Relaxed surfaces of NiAlSi (F-43m)

Miller indices refer to the conventional cell with roughly a = 5.5 Å. A slab's termination, or an adsorbate's site, needn't be the most stable one. Unless it was free, the lattice is the bulk crystal's, which may come from another functional.

A (111) slab (5 Al, 5 Ni and 5 Si atoms), relaxed in r2SCAN with the first 5 atoms held:
15
Lattice="3.8744 0 0 -1.9372 3.3553 0 0 0 28.2154" pbc="T T F"
Si 1.937 1.118 11.735
Al 0 2.237 13.317
Ni 1.937 1.118 14.108
Si 0 0 14.899
Al 1.937 1.118 16.48
Al 1.937 1.118 7.121
Ni 0 0 7.843
Si 0 2.237 8.544
Al 0 0 10.188
Ni 0 2.237 10.955
Ni 0 0 17.265
Si 0 2.237 18.099
Al 0 0 19.652
Ni 0 2.237 20.483
Si 1.937 1.118 21.08

A (110) slab (8 Al, 8 Ni and 8 Si atoms), relaxed in r2SCAN:
24
Lattice="3.8744 0 0 0 5.4792 0 0 0 27.5404" pbc="T T F"
Al 1.937 1.392 7.007
Ni 0 5.418 7.034
Si 1.937 4.168 7.09
Si 0 1.359 8.897
Ni 1.937 2.735 8.943
Al 0 4.094 8.957
Ni 0 0.003 10.871
Al 1.937 1.357 10.868
Si 1.937 4.119 10.879
Si 0 1.372 12.801
Ni 1.937 2.743 12.788
Al 0 4.114 12.811
Al 1.937 1.375 14.729
Si 1.937 4.112 14.739
Ni 0 0.003 14.752
Si 0 1.38 16.661
Ni 1.937 2.743 16.67
Al 0 4.097 16.672
Al 1.937 1.355 18.584
Si 1.937 4.099 18.643
Ni 0 5.475 18.597
Si 0 1.428 20.45
Ni 1.937 2.678 20.507
Al 0 4.131 20.533

A (331) slab (10 Al, 10 Ni and 10 Si atoms), relaxed in r2SCAN with the first 12 atoms held:
30
Lattice="3.8744 0 0 1.9372 8.444 0 0 0 25.9217" pbc="T T F"
Al 1.937 2.222 10.761
Ni 3.874 0.889 11.075
Si 3.874 8 11.39
Al 3.874 5.333 12.018
Ni 1.937 4 12.332
Si 3.874 2.667 12.647
Al 0 0 13.275
Ni 3.874 7.111 13.589
Si 1.937 5.777 13.904
Al 1.937 3.111 14.532
Ni 3.874 1.778 14.846
Si 1.937 0.444 15.161
Al 1.936 1.266 7.147
Ni 1.936 8.342 7.363
Si 3.873 7.119 7.685
Al 3.873 4.455 8.21
Ni 1.936 3.113 8.594
Si 3.873 1.801 8.808
Al 1.936 7.537 9.534
Ni 3.874 6.21 9.836
Si 1.937 4.883 10.113
Al 3.875 6.226 15.786
Ni 1.938 4.895 16.068
Si 3.875 3.573 16.435
Al 3.876 0.859 17.042
Ni 3.876 7.973 17.401
Si 1.939 6.695 17.586
Al 1.939 4.086 18.278
Ni 3.877 2.651 18.562
Si 1.941 1.443 18.721

A (100) slab (12 Al, 12 Ni and 12 Si atoms), relaxed in r2SCAN:
36
Lattice="5.4792 0 0 0 5.4792 0 0 0 30.4176" pbc="T T F"
Ni 0 0 7.22
Al 1.494 1.494 8.348
Al 3.985 3.985 8.348
Si 4.161 1.319 8.421
Si 1.319 4.161 8.421
Ni 2.74 0 9.717
Ni 0 2.74 9.717
Si 1.371 1.371 11.088
Al 4.113 1.366 11.092
Al 1.366 4.113 11.092
Si 4.109 4.109 11.088
Ni 0 0 12.458
Ni 2.74 2.74 12.45
Al 1.372 1.372 13.845
Al 4.107 4.107 13.845
Si 4.11 1.369 13.854
Si 1.369 4.11 13.854
Ni 2.74 0 15.209
Ni 0 2.74 15.209
Si 1.37 1.37 16.564
Al 4.112 1.368 16.573
Al 1.368 4.112 16.573
Si 4.109 4.109 16.564
Ni 0 0 17.967
Ni 2.74 2.74 17.959
Al 1.373 1.373 19.325
Si 4.11 1.369 19.329
Si 1.369 4.11 19.329
Al 4.106 4.106 19.325
Ni 2.74 0 20.7
Ni 0 2.74 20.7
Si 1.421 1.421 21.997
Si 4.058 4.058 21.997
Al 4.233 1.246 22.069
Al 1.246 4.233 22.069
Ni 2.74 2.74 23.198
